Relaxed structures from a DFT study of Sb on Ge's site at the perfect screw dislocation in Ge (Fd-3m)

They can include metastable forms and reference structures, such as a clean host or a free molecule. Learned potentials proposed many of the starting structures, and made any amorphous part.

The defect in the dipole's cell (Ge575Sb, net moment 0.9 μB), relaxed in r2SCAN:
576
Lattice="21.2816 -19.7002 2.0054 20.7081 19.7002 -2.014 0 0 16.0607" pbc="T T T"
Ge 30.171 10.256 -0.999
Ge 27.837 9.485 -0.769
Ge 13.867 6.901 -0.66
Ge 13.873 9.359 -0.726
Ge 25.52 6.198 -0.557
Ge 16.19 10.203 -0.584
Ge 23.175 10.288 -0.564
Ge 16.191 12.663 -0.553
Ge 25.488 13.593 -0.605
Ge 18.554 6.137 -0.488
Ge 20.867 6.983 -0.476
Ge 20.858 9.443 -0.521
Ge 23.168 12.749 -0.514
Ge 18.504 13.506 -0.473
Ge 18.585 3.68 -0.341
Ge 18.482 15.965 -0.337
Ge 20.786 16.823 -0.314
Ge 20.722 19.278 -0.058
Ge 14.189 -0.475 0.048
Ge 16.446 0.378 -0.034
Ge 40.82 0.406 -0.001
Ge 5.84 0.473 0.089
Ge 25.746 -3.664 0.405
Ge 14.115 -2.939 0.371
Ge 29.971 0.65 0.405
Ge 5.715 2.92 0.375
Ge 36.092 3.64 0.393
Ge 33.769 2.805 0.542
Ge 28.065 -2.817 0.562
Ge 8.048 3.669 0.629
Ge 11.826 -6.295 0.747
Ge 11.836 -3.876 0.665
Ge 8.046 6.147 0.733
Ge 30.458 -6.979 0.876
Ge 31.348 6.981 0.892
Ge 10.361 9.414 1.011
Ge 31.357 9.44 0.959
Ge 9.472 -6.984 1.088
Ge 10.361 6.948 1.092
Ge 32.778 -6.186 1.23
Ge 28.99 6.302 1.231
Ge 12.698 10.185 1.237
Ge 28.966 3.885 1.33
Ge 26.675 10.294 1.29
Ge 26.675 12.762 1.35
Ge 32.792 -3.708 1.362
Ge 7.066 -2.772 1.439
Ge 12.754 2.796 1.405
Ge 15.052 6.104 1.397
Ge 17.364 9.399 1.44
Ge 24.349 9.475 1.426
Ge 15.017 13.478 1.442
Ge 22.04 6.169 1.54
Ge 17.371 6.94 1.492
Ge 24.354 7.016 1.46
Ge 19.68 10.242 1.485
Ge 19.672 12.701 1.528
Ge 21.984 13.546 1.518
Ge 4.752 -3.639 1.564
Ge 35.122 -2.947 1.582
Ge 26.695 2.927 1.602
Ge 15.072 3.642 1.551
Ge 10.754 -0.569 1.673
Ge 19.758 2.857 1.703
Ge 22.062 3.709 1.682
Ge 21.953 16.003 1.662
Ge 35.011 -0.504 1.898
Ge 26.615 0.461 1.921
Ge 17.539 -0.455 2.034
Ge 24.361 -0.399 2
Ge 2.295 0.44 1.987
Ge 12.971 0.369 1.964
Ge 19.838 0.403 1.981
Ge 37.322 0.378 1.985
Ge 6.974 -0.341 2.12
Ge 20.045 -16.839 2.271
Ge 22.349 -15.984 2.294
Ge 22.232 -3.7 2.301
Ge 17.594 -2.911 2.275
Ge 24.537 -2.845 2.344
Ge 22.322 -13.525 2.432
Ge 19.954 -7 2.438
Ge 22.267 -6.157 2.449
Ge 15.287 -3.755 2.38
Ge 37.263 2.828 2.352
Ge 4.546 3.741 2.389
Ge 17.662 -12.759 2.476
Ge 24.636 -12.686 2.511
Ge 17.65 -10.299 2.528
Ge 24.633 -10.225 2.544
Ge 19.967 -9.459 2.482
Ge 15.301 -6.212 2.522
Ge 15.341 -13.595 2.57
Ge 26.953 -6.924 2.62
Ge 10.625 -2.894 2.611
Ge 12.985 -9.495 2.737
Ge 26.95 -9.383 2.685
Ge 12.988 -7.045 2.742
Ge 29.306 -3.656 2.695
Ge 32.54 3.659 2.681
Ge 29.291 -6.13 2.819
Ge 9.202 3.006 2.762
Ge 32.542 6.124 2.82
Ge 9.104 0.596 3.048
Ge 30.073 0.623 3.02
Ge 30.173 10.272 3.024
Ge 33.986 -7.063 3.236
Ge 8.299 -6.127 3.165
Ge 11.55 6.11 3.171
Ge 8.316 -3.654 3.285
Ge 30.189 3.037 3.25
Ge 11.553 3.64 3.315
Ge 27.836 7.035 3.3
Ge 13.868 9.39 3.296
Ge 27.841 9.493 3.281
Ge 31.613 -2.894 3.369
Ge 13.874 6.926 3.363
Ge 16.192 10.209 3.431
Ge 23.171 10.279 3.449
Ge 25.484 13.58 3.398
Ge 18.546 6.129 3.525
Ge 25.517 6.207 3.467
Ge 20.862 6.976 3.536
Ge 20.855 9.435 3.491
Ge 16.187 12.667 3.46
Ge 23.166 12.739 3.497
Ge 18.5 13.513 3.543
Ge 36.291 -3.764 3.59
Ge 3.547 -2.837 3.632
Ge 16.263 2.816 3.618
Ge 25.529 3.749 3.602
Ge 38.596 -2.914 3.693
Ge 23.228 2.895 3.714
Ge 18.574 3.67 3.671
Ge 18.478 15.973 3.682
Ge 20.782 16.826 3.706
Ge 38.547 -0.455 3.937
Ge 27.941 -0.346 3.879
Ge 3.383 -0.393 3.983
Ge 20.996 -0.422 4.022
Ge 16.308 0.37 3.988
Ge 23.275 0.441 3.994
Ge 33.969 0.379 4.007
Ge 40.845 0.404 3.988
Ge 20.703 19.279 3.984
Ge 13.99 -0.491 4.098
Ge 5.64 0.46 4.069
Ge 23.524 -16.807 4.274
Ge 18.869 -16.026 4.315
Ge 18.761 -3.732 4.3
Ge 21.066 -2.877 4.277
Ge 31.761 -0.573 4.315
Ge 18.789 -6.189 4.439
Ge 25.737 -3.645 4.418
Ge 14.113 -2.939 4.385
Ge 5.714 2.922 4.392
Ge 36.07 3.647 4.423
Ge 18.835 -13.566 4.461
Ge 25.808 -13.503 4.522
Ge 21.151 -12.72 4.451
Ge 21.14 -10.26 4.492
Ge 23.459 -9.419 4.536
Ge 16.475 -7.028 4.518
Ge 23.45 -6.957 4.482
Ge 28.052 -2.78 4.544
Ge 14.166 -12.782 4.629
Ge 16.48 -9.487 4.552
Ge 25.769 -6.112 4.58
Ge 11.78 -3.687 4.641
Ge 33.753 2.803 4.582
Ge 28.129 -12.689 4.695
Ge 14.165 -10.327 4.694
Ge 28.129 -10.232 4.709
Ge 11.781 -6.166 4.749
Ge 7.992 3.857 4.684
Ge 8.002 6.277 4.763
Ge 30.466 -6.991 4.894
Ge 31.353 6.962 4.897
Ge 30.458 -9.452 4.965
Ge 10.365 9.423 5.025
Ge 31.354 9.426 4.969
Ge 9.466 -6.963 5.114
Ge 10.357 6.963 5.1
Ge 32.821 -6.301 5.225
Ge 32.838 -3.88 5.306
Ge 29.035 6.169 5.256
Ge 12.696 10.2 5.278
Ge 26.655 10.322 5.308
Ge 7.075 -2.814 5.421
Ge 29.024 3.693 5.372
Ge 15.051 6.086 5.411
Ge 24.342 9.475 5.444
Ge 26.657 12.777 5.371
Ge 12.764 2.757 5.452
Ge 17.37 6.934 5.508
Ge 24.344 7.016 5.479
Ge 17.365 9.396 5.454
Ge 19.683 10.24 5.499
Ge 19.676 12.701 5.539
Ge 15.02 13.476 5.463
Ge 21.992 13.55 5.53
Ge 4.758 -3.66 5.565
Ge 35.116 -2.943 5.594
Ge 26.698 2.928 5.615
Ge 15.08 3.62 5.57
Ge 22.031 6.173 5.555
Ge 9.072 0.549 5.689
Ge 19.75 2.858 5.716
Ge 22.054 3.715 5.695
Ge 21.964 16.01 5.674
Ge 35.191 -0.481 5.914
Ge 26.807 0.48 5.898
Ge 17.532 -0.457 6.002
Ge 6.856 -0.388 5.984
Ge 24.496 -0.39 6.006
Ge 19.814 0.403 5.972
Ge 37.447 0.377 6.001
Ge 12.854 0.324 6.128
Ge 2.294 0.437 6.054
Ge 20.051 -16.843 6.282
Ge 22.356 -15.993 6.305
Ge 22.242 -3.69 6.32
Ge 17.585 -2.911 6.281
Ge 22.328 -13.534 6.446
Ge 15.282 -3.76 6.399
Ge 24.552 -2.837 6.368
Ge 37.282 2.822 6.355
Ge 4.543 3.739 6.401
Ge 17.659 -12.753 6.494
Ge 24.642 -12.692 6.526
Ge 17.651 -10.294 6.545
Ge 19.969 -9.453 6.5
Ge 19.958 -6.994 6.457
Ge 15.3 -6.217 6.53
Ge 22.274 -6.149 6.466
Ge 15.341 -13.592 6.598
Ge 24.632 -10.234 6.558
Ge 26.948 -6.955 6.627
Ge 9.203 2.872 6.63
Ge 12.978 -9.494 6.721
Ge 26.957 -9.42 6.692
Ge 12.979 -7.035 6.705
Ge 29.27 -3.668 6.672
Ge 32.505 3.645 6.714
Ge 29.272 -6.138 6.823
Ge 10.627 -3.023 6.774
Ge 32.523 6.118 6.841
Ge 31.726 -0.618 6.951
Ge 30.171 10.258 7.033
Ge 10.726 -0.614 7.061
Ge 8.278 -6.122 7.191
Ge 31.621 -3.031 7.224
Ge 11.53 6.105 7.178
Ge 33.983 -7.045 7.29
Ge 8.277 -3.655 7.333
Ge 11.513 3.632 7.299
Ge 27.829 7.04 7.263
Ge 13.875 9.356 7.303
Ge 27.835 9.489 7.265
Ge 30.193 2.899 7.39
Ge 13.868 6.898 7.37
Ge 16.19 10.202 7.446
Ge 25.487 13.594 7.427
Ge 18.554 6.137 7.543
Ge 25.518 6.2 7.475
Ge 20.858 9.443 7.51
Ge 23.174 10.289 7.467
Ge 16.191 12.662 7.475
Ge 23.168 12.749 7.517
Ge 36.289 -3.768 7.591
Ge 3.569 -2.841 7.638
Ge 16.281 2.825 7.645
Ge 25.527 3.743 7.619
Ge 20.867 6.984 7.556
Ge 18.505 13.505 7.557
Ge 38.591 -2.913 7.716
Ge 23.222 2.894 7.721
Ge 18.585 3.68 7.691
Ge 18.483 15.964 7.692
Ge 20.787 16.822 7.716
Ge 33.859 0.33 7.86
Ge 38.545 -0.459 7.991
Ge 3.525 -0.392 8.006
Ge 20.975 -0.422 8.011
Ge 27.834 -0.39 8.018
Ge 16.446 0.379 7.998
Ge 23.273 0.437 7.96
Ge 40.824 0.406 8.027
Ge 20.725 19.277 7.969
Ge 14.189 -0.475 8.079
Ge 5.841 0.473 8.119
Ge 23.518 -16.806 8.3
Ge 18.877 -16.021 8.325
Ge 18.753 -3.727 8.312
Ge 21.059 -2.876 8.288
Ge 30.047 0.563 8.28
Ge 25.743 -3.667 8.433
Ge 14.115 -2.938 8.402
Ge 5.716 2.92 8.405
Ge 36.074 3.626 8.421
Ge 18.841 -13.564 8.472
Ge 25.81 -13.503 8.546
Ge 21.154 -12.72 8.461
Ge 21.142 -10.262 8.505
Ge 23.459 -9.422 8.549
Ge 16.465 -7.029 8.534
Ge 23.448 -6.963 8.497
Ge 18.78 -6.186 8.453
Ge 14.148 -12.772 8.646
Ge 16.473 -9.488 8.568
Ge 25.768 -6.129 8.59
Ge 28.059 -2.817 8.575
Ge 33.762 2.757 8.557
Ge 14.146 -10.304 8.707
Ge 11.836 -3.875 8.696
Ge 8.048 3.668 8.659
Ge 28.123 -12.669 8.762
Ge 28.125 -10.216 8.754
Ge 11.826 -6.294 8.778
Ge 8.047 6.147 8.762
Ge 30.461 -6.981 8.899
Ge 31.35 6.976 8.918
Ge 30.462 -9.446 8.981
Ge 10.36 9.414 9.039
Ge 31.357 9.436 8.988
Ge 9.472 -6.983 9.119
Ge 10.361 6.947 9.122
Ge 32.782 -6.193 9.247
Ge 32.799 -3.721 9.332
Ge 28.981 3.866 9.341
Ge 28.995 6.286 9.254
Ge 12.698 10.182 9.265
Ge 26.674 10.295 9.323
Ge 12.753 2.797 9.436
Ge 15.051 6.105 9.429
Ge 26.675 12.763 9.382
Ge 7.066 -2.772 9.47
Ge 17.371 6.94 9.523
Ge 24.354 7.017 9.492
Ge 17.364 9.399 9.471
Ge 24.348 9.476 9.458
Ge 19.68 10.243 9.517
Ge 15.016 13.475 9.47
Ge 21.984 13.547 9.549
Ge 4.752 -3.638 9.596
Ge 35.121 -2.949 9.604
Ge 26.704 2.925 9.626
Ge 15.071 3.643 9.582
Ge 22.04 6.169 9.572
Ge 19.671 12.701 9.559
Ge 10.754 -0.568 9.704
Ge 19.758 2.857 9.735
Ge 22.062 3.709 9.713
Ge 21.953 16.004 9.693
Ge 35.017 -0.501 9.869
Ge 26.628 0.461 9.94
Ge 24.371 -0.398 10.026
Ge 2.297 0.439 10.016
Ge 12.97 0.369 9.995
Ge 19.838 0.403 10.014
Ge 37.326 0.378 10.001
Ge 17.538 -0.454 10.067
Ge 6.973 -0.34 10.151
Ge 20.045 -16.84 10.3
Ge 22.349 -15.984 10.324
Ge 22.232 -3.7 10.331
Ge 17.593 -2.911 10.306
Ge 15.287 -3.756 10.411
Ge 24.537 -2.845 10.371
Ge 37.262 2.826 10.375
Ge 4.546 3.74 10.419
Ge 22.321 -13.526 10.462
Ge 17.657 -12.764 10.505
Ge 24.636 -12.687 10.541
Ge 19.965 -9.461 10.512
Ge 19.953 -7.001 10.468
Ge 22.267 -6.157 10.478
Ge 15.336 -13.606 10.599
Ge 17.648 -10.303 10.558
Ge 24.632 -10.227 10.573
Ge 26.95 -6.929 10.648
Ge 15.3 -6.212 10.553
Ge 10.625 -2.894 10.641
Ge 26.949 -9.386 10.714
Ge 29.296 -3.668 10.706
Ge 32.547 3.646 10.691
Ge 12.984 -9.496 10.767
Ge 12.988 -7.046 10.772
Ge 29.289 -6.14 10.842
Ge 9.201 3.006 10.793
Ge 32.544 6.114 10.846
Ge 30.067 0.614 10.902
Ge 9.104 0.596 11.079
Ge 30.174 10.27 11.052
Ge 8.299 -6.126 11.196
Ge 11.549 6.111 11.201
Ge 33.987 -7.067 11.256
Ge 8.316 -3.653 11.316
Ge 30.2 3.013 11.26
Ge 11.552 3.641 11.346
Ge 27.841 7.025 11.325
Ge 13.866 9.394 11.328
Ge 27.844 9.485 11.31
Ge 31.622 -2.959 11.351
Ge 13.873 6.929 11.394
Ge 25.484 13.581 11.429
Ge 25.52 6.205 11.496
Ge 20.854 9.436 11.522
Ge 16.191 10.21 11.462
Ge 23.171 10.28 11.48
Ge 16.185 12.668 11.491
Ge 23.166 12.739 11.528
Ge 36.29 -3.767 11.61
Ge 16.263 2.817 11.649
Ge 25.535 3.747 11.626
Ge 18.546 6.13 11.556
Ge 20.861 6.977 11.567
Ge 18.498 13.514 11.575
Ge 38.596 -2.915 11.722
Ge 3.547 -2.836 11.663
Ge 23.233 2.894 11.743
Ge 18.574 3.67 11.702
Ge 18.476 15.974 11.713
Ge 20.78 16.827 11.737
Ge 27.968 -0.348 11.888
Ge 38.552 -0.456 11.953
Ge 3.382 -0.392 12.015
Ge 16.307 0.371 12.019
Ge 23.284 0.44 12.022
Ge 34.023 0.396 12
Ge 40.849 0.403 12.014
Ge 20.7 19.28 12.016
Ge 31.815 -0.595 12.077
Ge 13.989 -0.491 12.129
Ge 21.002 -0.422 12.052
Ge 5.639 0.46 12.101
Ge 23.525 -16.808 12.304
Ge 18.868 -16.027 12.343
Ge 18.762 -3.732 12.331
Ge 21.068 -2.877 12.307
Ge 25.738 -3.646 12.444
Ge 14.112 -2.939 12.416
Ge 5.713 2.922 12.422
Ge 36.074 3.647 12.45
Ge 18.834 -13.567 12.49
Ge 21.15 -12.721 12.48
Ge 21.14 -10.26 12.522
Ge 16.475 -7.029 12.548
Ge 23.45 -6.957 12.512
Ge 18.789 -6.19 12.469
Ge 25.808 -13.504 12.552
Ge 16.48 -9.488 12.582
Ge 23.459 -9.42 12.565
Ge 25.77 -6.114 12.608
Ge 28.056 -2.783 12.559
Ge 33.754 2.808 12.605
Ge 14.165 -12.786 12.656
Ge 28.129 -12.69 12.725
Ge 14.164 -10.33 12.724
Ge 28.128 -10.233 12.738
Ge 11.78 -3.688 12.672
Ge 7.992 3.858 12.715
Ge 11.781 -6.167 12.779
Ge 8.002 6.277 12.794
Ge 30.462 -6.993 12.921
Ge 31.356 6.957 12.922
Ge 30.458 -9.454 12.995
Ge 31.355 9.422 12.998
Ge 9.466 -6.965 13.144
Ge 10.356 6.964 13.131
Ge 10.364 9.425 13.057
Ge 32.822 -6.314 13.247
Ge 32.847 -3.892 13.316
Ge 29.041 6.156 13.281
Ge 12.693 10.206 13.311
Ge 26.657 10.319 13.335
Ge 29.032 3.674 13.39
Ge 15.051 6.088 13.441
Ge 26.658 12.774 13.4
Ge 7.075 -2.813 13.451
Ge 12.764 2.758 13.482
Ge 17.37 6.935 13.539
Ge 24.346 7.014 13.508
Ge 17.364 9.397 13.485
Ge 24.343 9.474 13.473
Ge 19.682 10.241 13.53
Ge 15.018 13.477 13.495
Ge 4.757 -3.659 13.596
Ge 35.122 -2.951 13.621
Ge 26.702 2.927 13.642
Ge 15.079 3.621 13.601
Ge 22.032 6.172 13.585
Ge 19.676 12.702 13.57
Ge 21.991 13.55 13.561
Ge 9.072 0.549 13.72
Ge 19.751 2.858 13.745
Ge 22.056 3.714 13.724
Ge 21.963 16.011 13.704
Ge 35.216 -0.488 13.919
Ge 26.83 0.48 13.916
Ge 17.534 -0.458 14.031
Ge 6.856 -0.388 14.015
Ge 24.512 -0.39 14.032
Ge 19.816 0.403 14
Ge 37.467 0.38 14.024
Ge 2.291 0.437 14.085
Ge 12.853 0.324 14.158
Ge 20.052 -16.844 14.31
Ge 22.356 -15.994 14.334
Ge 22.245 -3.689 14.349
Ge 17.586 -2.912 14.311
Ge 15.282 -3.761 14.429
Ge 24.557 -2.837 14.398
Ge 37.286 2.826 14.382
Ge 4.543 3.74 14.432
Ge 22.327 -13.535 14.475
Ge 17.66 -12.754 14.524
Ge 19.969 -9.453 14.53
Ge 19.959 -6.994 14.487
Ge 22.276 -6.149 14.496
Ge 15.34 -13.591 14.626
Ge 24.641 -12.694 14.556
Ge 17.651 -10.294 14.575
Ge 24.629 -10.237 14.588
Ge 15.3 -6.218 14.559
Ge 26.954 -9.426 14.723
Ge 12.979 -7.036 14.735
Ge 26.939 -6.963 14.657
Ge 29.236 -3.689 14.702
Ge 9.202 2.873 14.66
Ge 32.505 3.65 14.745
Ge 12.978 -9.496 14.75
Ge 10.626 -3.023 14.805
Ge 29.263 -6.156 14.856
Sb 31.698 -0.576 14.92
Ge 32.522 6.124 14.873
Ge 10.725 -0.614 15.092
Ge 8.279 -6.123 15.221
Ge 11.529 6.105 15.209
Ge 33.978 -7.036 15.327
Ge 31.607 -3.16 15.269
Ge 11.512 3.632 15.329
Ge 27.831 7.034 15.288
Ge 8.276 -3.656 15.363
Ge 30.187 2.933 15.442
Ge 36.287 -3.766 15.628
Ge 25.529 3.741 15.648
Ge 38.589 -2.911 15.748
Ge 3.568 -2.84 15.668
Ge 16.281 2.824 15.675
Ge 23.224 2.893 15.749
Ge 33.991 0.396 15.912
Ge 38.539 -0.458 16.029
Ge 3.523 -0.392 16.037
Ge 20.979 -0.422 16.039
Ge 23.279 0.436 15.986
Ge 27.819 -0.391 16.061
Ge 23.518 -16.806 16.33
Ge 18.755 -3.726 16.342
Ge 21.061 -2.876 16.318
Ge 18.881 -16.019 16.354
Ge 18.842 -13.562 16.502
Ge 21.156 -12.719 16.491
Ge 21.143 -10.261 16.536
Ge 23.449 -6.962 16.529
Ge 18.781 -6.186 16.483
Ge 25.81 -13.503 16.577
Ge 16.474 -9.488 16.598
Ge 23.46 -9.421 16.58
Ge 16.466 -7.029 16.564
Ge 25.769 -6.127 16.623
Ge 14.149 -12.771 16.676
Ge 14.146 -10.303 16.737
Ge 28.123 -12.668 16.793
Ge 28.124 -10.215 16.786
Ge 30.462 -9.446 17.013
